Relaxed structures: VFe4AlSi2

In VFe4AlSi2, one V atom in 4 was replaced by Zr, Mo or Ta. All runs used one cell of 32 atoms, in which the atoms and the lattice relaxed.

VFe4AlSi2 (R-3m), relaxed in PBEsol (Quantum ESPRESSO):
{"group": "R-3m", "cell": {"a": 3.916, "c": 19.206}, "sites": [["Al", "3b", 0, 0, 0.5], ["Fe", "6c", 0, 0, 0.1235], ["Fe", "6c", 0, 0, 0.3732], ["Si", "6c", 0, 0, 0.2491], ["V", "3a", 0, 0, 0]]}

Zr substituting for V in VFe4AlSi2 (R-3m), 1 in 4, relaxed in r2SCAN (VASP):
{"group": "R-3m", "cell": {"a": 7.907, "c": 19.431}, "sites": [["Al", "3b", 0, 0, 0.5], ["Al", "9d", 0, 0.5, 0.5], ["Fe", "6c", 0, 0, 0.1277], ["Fe", "6c", 0, 0, 0.3737], ["Fe", "18h", 0.0007, 0.5004, 0.1236], ["Fe", "18h", 0.0109, 0.5054, 0.3747], ["Si", "6c", 0, 0, 0.2488], ["Si", "18h", 0.0042, 0.5021, 0.2477], ["V", "9e", 0, 0.5, 0], ["Zr", "3a", 0, 0, 0]]}

Zr substituting for V in VFe4AlSi2 (R-3m), 1 in 4, relaxed in PBEsol (Quantum ESPRESSO):
{"group": "R-3m", "cell": {"a": 7.895, "c": 19.372}, "sites": [["Al", "3b", 0, 0, 0.5], ["Al", "9d", 0, 0.5, 0.5], ["Fe", "6c", 0, 0, 0.1277], ["Fe", "6c", 0, 0, 0.3737], ["Fe", "18h", 0.0008, 0.5004, 0.1235], ["Fe", "18h", 0.0109, 0.5054, 0.3746], ["Si", "6c", 0, 0, 0.2493], ["Si", "18h", 0.0042, 0.5021, 0.2483], ["V", "9e", 0, 0.5, 0], ["Zr", "3a", 0, 0, 0]]}

Mo substituting for V in VFe4AlSi2 (R-3m), 1 in 4, spin-polarized, relaxed in r2SCAN (VASP):
{"group": "R-3m", "cell": {"a": 7.879, "c": 19.331}, "sites": [["Al", "3b", 0, 0, 0.5], ["Al", "9d", 0, 0.5, 0.5], ["Fe", "6c", 0, 0, 0.1246], ["Fe", "6c", 0, 0, 0.3733], ["Fe", "18h", 0.0003, 0.5002, 0.1237], ["Fe", "18h", 0.0036, 0.5018, 0.3741], ["Mo", "3a", 0, 0, 0], ["Si", "6c", 0, 0, 0.2485], ["Si", "18h", 0.0032, 0.5016, 0.2481], ["V", "9e", 0, 0.5, 0]]}

Mo substituting for V in VFe4AlSi2 (R-3m), 1 in 4, spin-polarized, relaxed in PBEsol (Quantum ESPRESSO):
{"group": "R-3m", "cell": {"a": 7.863, "c": 19.28}, "sites": [["Al", "3b", 0, 0, 0.5], ["Al", "9d", 0, 0.5, 0.5], ["Fe", "6c", 0, 0, 0.1247], ["Fe", "6c", 0, 0, 0.3735], ["Fe", "18h", 0.0001, 0.5001, 0.8764], ["Fe", "18h", 0.0031, 0.5016, 0.3736], ["Mo", "3a", 0, 0, 0], ["Si", "6c", 0, 0, 0.2493], ["Si", "18h", 0.0031, 0.5015, 0.2485], ["V", "9e", 0, 0.5, 0]]}

Ta substituting for V in VFe4AlSi2 (R-3m), 1 in 4, relaxed in r2SCAN (VASP):
{"group": "R-3m", "cell": {"a": 7.886, "c": 19.355}, "sites": [["Al", "3b", 0, 0, 0.5], ["Al", "9d", 0, 0.5, 0.5], ["Fe", "6c", 0, 0, 0.1261], ["Fe", "6c", 0, 0, 0.3734], ["Fe", "18h", 0.0002, 0.5001, 0.1236], ["Fe", "18h", 0.0064, 0.5032, 0.374], ["Si", "6c", 0, 0, 0.2486], ["Si", "18h", 0.003, 0.5015, 0.2478], ["Ta", "3a", 0, 0, 0], ["V", "9e", 0, 0.5, 0]]}

Ta substituting for V in VFe4AlSi2 (R-3m), 1 in 4, relaxed in PBEsol (Quantum ESPRESSO):
{"group": "R-3m", "cell": {"a": 7.875, "c": 19.306}, "sites": [["Al", "3b", 0, 0, 0.5], ["Al", "9d", 0, 0.5, 0.5], ["Fe", "6c", 0, 0, 0.1262], ["Fe", "6c", 0, 0, 0.3733], ["Fe", "18h", 0.0002, 0.5001, 0.1236], ["Fe", "18h", 0.0065, 0.5032, 0.3739], ["Si", "6c", 0, 0, 0.2492], ["Si", "18h", 0.0032, 0.5016, 0.2484], ["Ta", "3a", 0, 0, 0], ["V", "9e", 0, 0.5, 0]]}
